Relaxed structures: P-3m1 CaMg2Bi2(0001) on Fm-3m Cs2ZrCl6(111)

7 cells of CaMg2Bi2(0001) on 3 of Cs2ZrCl6(111), with [1-540] along [1-21]; the film is strained by +0.9% and +0.9% in the plane and −0.5% along its normal. The learned potential PET-MAD placed the film on the substrate, for up to three pairs of terminations. DFT then relaxed up to 6 Å on each side of the interface, with the rest of the substrate held and the rest of the film rigid, and the same atoms of each slab alone.

The interface (42 Bi, 21 Ca, 72 Cl, 24 Cs, 42 Mg and 12 Zr atoms), relaxed in r2SCAN+rVV10:
213
Lattice="0 12.636 0 -10.9431 -6.318 0 0 0 57.6" pbc="T T F"
Cl -9.186 -5.298 6.727
Cl -7.298 -2.028 6.723
Cl -9.059 1.021 6.729
Cl -5.538 1.02 6.727
Cl -1.764 1.021 6.729
Cl -3.65 4.29 6.723
Cl -5.412 7.339 6.729
Cl -1.891 7.338 6.727
Cl -0.003 10.608 6.723
Cs -10.939 -2.104 6.777
Cs -3.643 -2.104 6.777
Cs -7.291 4.214 6.777
Zr -7.297 0.004 8.119
Zr -0.002 0.004 8.119
Zr -3.65 6.322 8.119
Cl -9.033 -1.002 9.581
Cl -5.563 -1.001 9.581
Cl -1.738 -1.002 9.581
Cl -7.298 2.005 9.586
Cl -0.002 2.005 9.586
Cl -9.211 5.317 9.581
Cl -5.385 5.316 9.581
Cl -1.916 5.317 9.581
Cl -3.65 8.323 9.586
Cs -7.293 -4.207 9.686
Cs -10.94 2.111 9.686
Cs -3.645 2.111 9.686
Cl -9.045 -3.202 12.73
Cl -5.546 -3.202 12.73
Cs -7.295 0 12.669
Cs 0 0 12.669
Cl -3.648 0.085 12.73
Cl -9.193 3.116 12.73
Cl -5.397 3.116 12.73
Cl -1.898 3.116 12.73
Cs -3.648 6.318 12.669
Cl -7.295 6.404 12.73
Cl 0 6.404 12.73
Cl -1.75 9.434 12.73
Zr -7.295 -4.212 14.158
Zr -3.648 2.106 14.158
Zr 0 8.424 14.158
Cl -9.045 -5.222 15.587
Cl -7.295 -2.192 15.587
Cs -3.648 -2.106 15.647
Cl -9.193 1.096 15.587
Cl -5.397 1.096 15.587
Cl -1.898 1.096 15.587
Cl -3.648 4.127 15.587
Cs -7.295 4.212 15.647
Cs 0 4.212 15.647
Cl -5.546 7.414 15.587
Cl -1.75 7.414 15.587
Cl 0 10.444 15.587
Cs -7.295 -4.212 18.626
Cs -3.648 2.106 18.626
Cs 0 8.424 18.626
Cl -9.193 -1.096 18.686
Cl -5.397 -1.096 18.686
Cl -1.898 -1.096 18.686
Cl -7.295 2.191 18.686
Cl 0 2.192 18.686
Cl -9.045 5.222 18.686
Cl -5.546 5.222 18.686
Cl -1.75 5.222 18.686
Cl -3.648 8.51 18.686
Zr -3.648 -2.106 20.115
Zr -7.295 4.212 20.115
Zr 0 4.212 20.115
Cl -9.193 -3.116 21.544
Cl -5.397 -3.116 21.544
Cl -3.648 -0.086 21.544
Cl -9.045 3.202 21.544
Cl -5.546 3.202 21.544
Cl -1.75 3.202 21.544
Cl -7.295 6.232 21.544
Cl 0 6.232 21.544
Cl -1.898 9.52 21.544
Cs -7.295 0 21.604
Cs 0 0 21.604
Cs -3.648 6.318 21.604
Cl -8.92 1.033 24.55
Cl -1.925 7.21 24.523
Cl -0.08 10.694 24.539
Cs -10.941 -2.136 24.555
Cs -3.661 -2.094 24.557
Cs -7.272 4.213 24.556
Cl -9.261 -5.275 24.739
Cl -7.219 -1.984 24.742
Cl -5.397 7.238 24.723
Cl -5.447 1.005 24.948
Cl -1.789 1.089 24.94
Cl -3.701 4.21 24.896
Zr -7.347 0.028 26.188
Zr -3.577 6.332 26.153
Zr 0 12.555 26.18
Cs 0 8.407 27.107
Cl -9.209 -0.977 27.404
Cl -9.141 5.122 27.392
Cl -3.52 8.444 27.379
Cl -1.751 5.375 27.549
Cs -7.277 8.406 27.529
Cl -7.445 2.087 27.613
Cl -1.733 11.44 27.591
Cl -5.774 -1.022 27.848
Cl -5.261 5.494 27.828
Cl -10.81 -4.527 27.856
Cs -3.63 2.105 27.893
Mg -10.012 -5.104 30.345
Mg -8.203 2.954 30.311
Mg -5.133 6.417 30.331
Mg -2.071 10.264 30.346
Mg -6.597 -1.431 30.351
Mg -0.5 5.616 30.369
Bi -10.889 2.073 30.986
Bi -9.244 -2.419 31.077
Bi -7.837 5.723 31.061
Bi -4.652 9.201 31.068
Bi -1.516 0.223 31.38
Bi -6.231 1.189 31.375
Bi -3.043 4.788 31.351
Mg -3.594 2.065 31.626
Ca -7.242 8.378 33.039
Ca -4.167 -0.866 33.148
Ca -8.84 0.255 33.075
Ca -0.774 3.035 33.15
Ca -5.851 4.028 33.14
Ca -10.34 4.745 33.072
Ca -2.548 7.514 33.069
Bi -3.595 2.066 34.894
Bi -9.828 -5.17 34.96
Bi -6.744 -1.556 34.961
Bi -8.305 2.961 34.962
Bi -0.464 5.698 34.96
Bi -5.156 6.602 34.96
Bi -2.015 10.173 34.961
Mg -9.328 -2.447 35.932
Mg -1.511 0.26 35.932
Mg -6.201 1.163 35.932
Mg -10.891 2.065 35.932
Mg -3.074 4.773 35.932
Mg -7.764 5.676 35.932
Mg -4.638 9.286 35.932
Mg -9.847 -5.154 37.909
Mg -6.721 -1.544 37.909
Mg -3.594 2.067 37.909
Mg -8.284 2.969 37.909
Mg -0.468 5.677 37.909
Mg -5.158 6.579 37.909
Mg -2.031 10.19 37.909
Bi -9.327 -2.446 38.89
Bi -1.51 0.261 38.89
Bi -6.2 1.164 38.89
Bi -10.89 2.066 38.89
Bi -3.074 4.774 38.89
Bi -7.763 5.677 38.89
Bi -4.637 9.287 38.89
Ca -4.117 -0.642 40.726
Ca -8.806 0.261 40.726
Ca -0.99 2.968 40.726
Ca -5.68 3.871 40.726
Ca -10.37 4.773 40.726
Ca -2.553 7.481 40.726
Ca -7.243 8.384 40.726
Bi -9.848 -5.155 42.561
Bi -6.722 -1.545 42.561
Bi -3.595 2.065 42.561
Bi -8.285 2.968 42.561
Bi -0.469 5.676 42.561
Bi -5.159 6.578 42.561
Bi -2.032 10.189 42.561
Mg -9.328 -2.447 43.541
Mg -1.511 0.26 43.541
Mg -6.201 1.163 43.541
Mg -10.891 2.065 43.541
Mg -3.074 4.773 43.541
Mg -7.764 5.676 43.541
Mg -4.638 9.286 43.541
Mg -9.847 -5.154 45.518
Mg -6.721 -1.544 45.518
Mg -3.594 2.067 45.518
Mg -8.284 2.969 45.518
Mg -0.468 5.677 45.518
Mg -5.158 6.579 45.518
Mg -2.031 10.19 45.518
Bi -9.327 -2.446 46.498
Bi -1.51 0.261 46.498
Bi -6.2 1.164 46.498
Bi -10.89 2.066 46.498
Bi -3.074 4.774 46.498
Bi -7.763 5.677 46.498
Bi -4.637 9.287 46.498
Ca -4.111 -0.641 48.347
Ca -8.801 0.261 48.347
Ca -0.985 2.969 48.347
Ca -5.675 3.872 48.347
Ca -10.365 4.774 48.347
Ca -2.548 7.482 48.347
Ca -7.238 8.385 48.347
Bi -9.847 -5.154 50.302
Bi -6.72 -1.544 50.302
Bi -3.593 2.066 50.302
Bi -8.283 2.969 50.302
Bi -0.467 5.677 50.302
Bi -5.157 6.579 50.302
Bi -2.03 10.19 50.302
Mg -9.328 -2.445 50.887
Mg -1.512 0.263 50.887
Mg -6.202 1.165 50.887
Mg -10.892 2.068 50.887
Mg -3.075 4.776 50.887
Mg -7.765 5.678 50.887
Mg -4.638 9.288 50.887

The strained slab of P-3m1 CaMg2Bi2(0001) alone (42 Bi, 21 Ca and 42 Mg atoms), relaxed in r2SCAN+rVV10:
105
Lattice="0 12.636 0 -10.9431 -6.318 0 0 0 33.6" pbc="T T F"
Mg -9.844 -5.161 6.617
Mg -6.718 -1.551 6.617
Mg -3.591 2.06 6.618
Mg -8.282 2.963 6.617
Mg -0.464 5.67 6.617
Mg -5.154 6.573 6.617
Mg -2.028 10.182 6.617
Bi -9.324 -2.453 7.229
Bi -1.507 0.255 7.226
Bi -6.197 1.158 7.225
Bi -10.887 2.06 7.23
Bi -3.07 4.768 7.227
Bi -7.76 5.671 7.229
Bi -4.634 9.281 7.229
Ca -4.111 -0.649 9.193
Ca -8.8 0.253 9.195
Ca -0.984 2.961 9.193
Ca -5.674 3.864 9.193
Ca -10.365 4.767 9.195
Ca -2.547 7.473 9.195
Ca -7.237 8.376 9.194
Bi -9.842 -5.16 11.018
Bi -6.715 -1.55 11.018
Bi -3.589 2.06 11.018
Bi -8.279 2.963 11.018
Bi -0.462 5.67 11.018
Bi -5.152 6.573 11.018
Bi -2.026 10.183 11.018
Mg -9.321 -2.452 12.007
Mg -1.505 0.255 12.007
Mg -6.195 1.158 12.007
Mg -10.885 2.061 12.007
Mg -3.068 4.768 12.007
Mg -7.758 5.671 12.007
Mg -4.631 9.281 12.007
Mg -9.841 -5.159 13.984
Mg -6.715 -1.549 13.984
Mg -3.588 2.062 13.984
Mg -8.278 2.964 13.984
Mg -0.461 5.672 13.984
Mg -5.151 6.574 13.984
Mg -2.025 10.185 13.984
Bi -9.32 -2.451 14.965
Bi -1.504 0.256 14.965
Bi -6.194 1.159 14.965
Bi -10.884 2.061 14.965
Bi -3.067 4.769 14.965
Bi -7.757 5.672 14.965
Bi -4.631 9.282 14.965
Ca -4.11 -0.647 16.801
Ca -8.8 0.256 16.801
Ca -0.984 2.963 16.801
Ca -5.673 3.866 16.801
Ca -10.363 4.769 16.801
Ca -2.547 7.476 16.801
Ca -7.237 8.379 16.801
Bi -9.842 -5.16 18.636
Bi -6.716 -1.55 18.636
Bi -3.589 2.06 18.636
Bi -8.279 2.963 18.636
Bi -0.462 5.671 18.636
Bi -5.152 6.573 18.636
Bi -2.026 10.184 18.636
Mg -9.321 -2.452 19.616
Mg -1.505 0.255 19.616
Mg -6.195 1.158 19.616
Mg -10.885 2.061 19.616
Mg -3.068 4.768 19.616
Mg -7.758 5.671 19.616
Mg -4.631 9.281 19.616
Mg -9.841 -5.159 21.593
Mg -6.715 -1.549 21.593
Mg -3.588 2.062 21.593
Mg -8.278 2.964 21.593
Mg -0.461 5.672 21.593
Mg -5.151 6.574 21.593
Mg -2.025 10.185 21.593
Bi -9.32 -2.451 22.574
Bi -1.504 0.256 22.574
Bi -6.194 1.159 22.574
Bi -10.884 2.061 22.574
Bi -3.067 4.769 22.574
Bi -7.757 5.672 22.574
Bi -4.631 9.282 22.574
Ca -4.105 -0.646 24.422
Ca -8.795 0.256 24.422
Ca -0.979 2.964 24.422
Ca -5.668 3.867 24.422
Ca -10.358 4.769 24.422
Ca -2.542 7.477 24.422
Ca -7.232 8.38 24.422
Bi -9.84 -5.159 26.377
Bi -6.714 -1.549 26.377
Bi -3.587 2.061 26.377
Bi -8.277 2.964 26.377
Bi -0.461 5.672 26.377
Bi -5.15 6.574 26.377
Bi -2.024 10.185 26.377
Mg -9.322 -2.45 26.962
Mg -1.505 0.258 26.962
Mg -6.195 1.16 26.962
Mg -10.885 2.063 26.962
Mg -3.069 4.771 26.962
Mg -7.759 5.673 26.962
Mg -4.632 9.283 26.962
